Relaxed point defects in RbNbZrTi4Si10As2 (Pmmn)

Each is one defect in a periodic cell, named by the atoms that it adds and removes. Nearby atoms may have rearranged, and its site needn't be the most stable one. Unless it was free, the lattice is the bulk crystal's, which may come from another functional.

One interstitial He atom (As16HeNb8Rb8Si80Ti32Zr8), relaxed in r2SCAN with the lattice free:
153
Lattice="0 7.1243 -0.0005 7.085 -17.8108 0.0012 0 -17.8074 -51.4253" pbc="T T T"
As 6.199 -31.167 -50.528
As 6.199 -27.605 -50.529
As 2.657 -24.043 -50.529
As 2.657 -20.481 -50.529
Nb 4.428 -25.824 -49.491
Nb 4.428 -22.262 -49.491
Nb 0.886 -18.7 -49.491
Nb 0.886 -15.138 -49.491
Si 6.199 -29.386 -47.478
Si 6.199 -25.824 -47.478
Si 4.428 -24.043 -47.484
Si 2.657 -22.262 -47.478
Si 4.428 -20.481 -47.484
Si 2.657 -18.7 -47.478
Si 0.886 -16.919 -47.484
Si 0.886 -13.356 -47.485
Ti 6.199 -31.167 -45.504
Ti 6.199 -27.605 -45.504
Ti 2.657 -20.481 -45.504
Ti 2.657 -16.918 -45.505
Si 4.428 -25.824 -44.926
Si 4.428 -22.262 -44.926
Si 0.886 -15.137 -44.927
Si 0.886 -11.575 -44.927
Si 4.428 -24.043 -43.345
Si 4.428 -20.48 -43.346
Si 0.886 -16.918 -43.346
Si 0.886 -13.356 -43.346
Ti 6.199 -29.386 -42.748
Ti 6.199 -25.824 -42.748
Ti 2.657 -18.699 -42.749
Ti 2.657 -15.137 -42.749
Si 6.199 -27.605 -40.764
Si 6.199 -24.042 -40.764
Si 4.428 -22.261 -40.755
Si 2.657 -20.48 -40.764
Si 4.428 -18.699 -40.755
Si 2.657 -16.918 -40.764
Si 0.886 -15.137 -40.756
Si 0.886 -11.575 -40.756
Ti 4.428 -24.042 -38.778
Ti 4.428 -20.48 -38.778
Ti 0.886 -13.356 -38.779
Ti 0.886 -9.793 -38.779
Si 6.199 -25.823 -38.167
Si 6.2 -22.261 -38.167
Si 2.657 -18.699 -38.167
Si 2.657 -15.137 -38.167
Si 6.199 -27.604 -36.574
Si 6.199 -24.042 -36.575
Si 2.657 -16.918 -36.575
Si 2.657 -13.356 -36.575
Ti 4.428 -22.261 -36.006
Ti 4.428 -18.699 -36.006
Ti 0.886 -11.575 -36.007
Ti 0.886 -8.012 -36.007
Si 6.2 -25.823 -33.985
Si 6.199 -22.261 -33.985
Si 4.428 -20.48 -33.991
Si 4.428 -16.918 -33.991
Si 2.656 -15.137 -33.985
Si 0.886 -13.356 -33.992
Si 2.657 -11.574 -33.986
Si 0.886 -9.793 -33.992
Zr 6.201 -24.043 -31.813
Zr 6.201 -20.479 -31.814
Zr 2.656 -16.917 -31.814
Zr 2.656 -13.356 -31.814
As 4.428 -18.699 -30.642
As 4.428 -15.136 -30.642
As 0.886 -11.574 -30.641
As 0.886 -8.012 -30.617
Rb 6.184 -24.023 -28.201
Rb 6.184 -20.498 -28.201
Rb 2.672 -13.337 -28.202
Rb 2.672 -9.812 -28.202
He 0.886 -8.012 -26.858
Rb 4.416 -18.705 -23.249
Rb 4.44 -15.143 -23.249
Rb 0.886 -8.018 -23.206
Rb 0.886 -4.456 -23.237
As 6.199 -20.484 -20.772
As 6.199 -16.925 -20.772
As 2.657 -13.363 -20.772
As 2.657 -9.798 -20.773
Zr 4.428 -15.142 -19.604
Zr 4.428 -11.58 -19.604
Zr 0.886 -8.018 -19.599
Zr 0.886 -4.456 -19.604
Si 6.199 -18.704 -17.421
Si 4.428 -16.923 -17.43
Si 6.199 -15.142 -17.423
Si 4.428 -13.361 -17.43
Si 2.657 -11.58 -17.423
Si 2.657 -8.018 -17.422
Si 0.886 -6.237 -17.43
Si 0.886 -2.675 -17.43
Ti 6.199 -20.486 -15.409
Ti 6.199 -16.923 -15.409
Ti 2.657 -9.799 -15.409
Ti 2.657 -6.236 -15.41
Si 4.428 -15.142 -14.84
Si 4.428 -11.58 -14.84
Si 0.886 -4.456 -14.841
Si 0.886 -0.894 -14.841
Si 4.428 -13.361 -13.247
Si 4.428 -9.799 -13.248
Si 0.886 -6.237 -13.248
Si 0.886 -2.674 -13.248
Ti 6.199 -18.704 -12.637
Ti 6.199 -15.142 -12.637
Ti 2.657 -8.018 -12.637
Ti 2.657 -4.455 -12.637
Si 6.199 -16.923 -10.659
Si 6.199 -13.361 -10.659
Si 4.428 -11.58 -10.651
Si 2.657 -9.799 -10.66
Si 4.428 -8.017 -10.651
Si 2.657 -6.236 -10.66
Si 0.886 -4.455 -10.652
Si 0.886 -0.893 -10.652
Ti 4.428 -13.361 -8.667
Ti 4.428 -9.798 -8.667
Ti 0.886 -2.674 -8.667
Ti 0.886 0.888 -8.668
Si 6.199 -15.142 -8.07
Si 6.199 -11.579 -8.07
Si 2.657 -8.017 -8.07
Si 2.657 -4.455 -8.07
Si 6.199 -16.923 -6.488
Si 6.199 -13.36 -6.489
Si 2.657 -6.236 -6.489
Si 2.657 -2.674 -6.489
Ti 4.428 -11.579 -5.911
Ti 4.428 -8.017 -5.911
Ti 0.886 -0.893 -5.912
Ti 0.886 2.669 -5.912
Si 6.199 -15.141 -3.931
Si 6.199 -11.579 -3.931
Si 4.428 -9.798 -3.937
Si 2.657 -8.017 -3.931
Si 4.428 -6.236 -3.937
Si 2.657 -4.455 -3.932
Si 0.886 -2.674 -3.938
Si 0.886 0.888 -3.938
Nb 6.199 -13.36 -1.924
Nb 6.199 -9.798 -1.925
Nb 2.657 -6.236 -1.925
Nb 2.657 -2.674 -1.925
As 4.428 -8.017 -0.887
As 4.428 -4.455 -0.887
As 0.886 -0.892 -0.887
As 0.886 2.67 -0.887
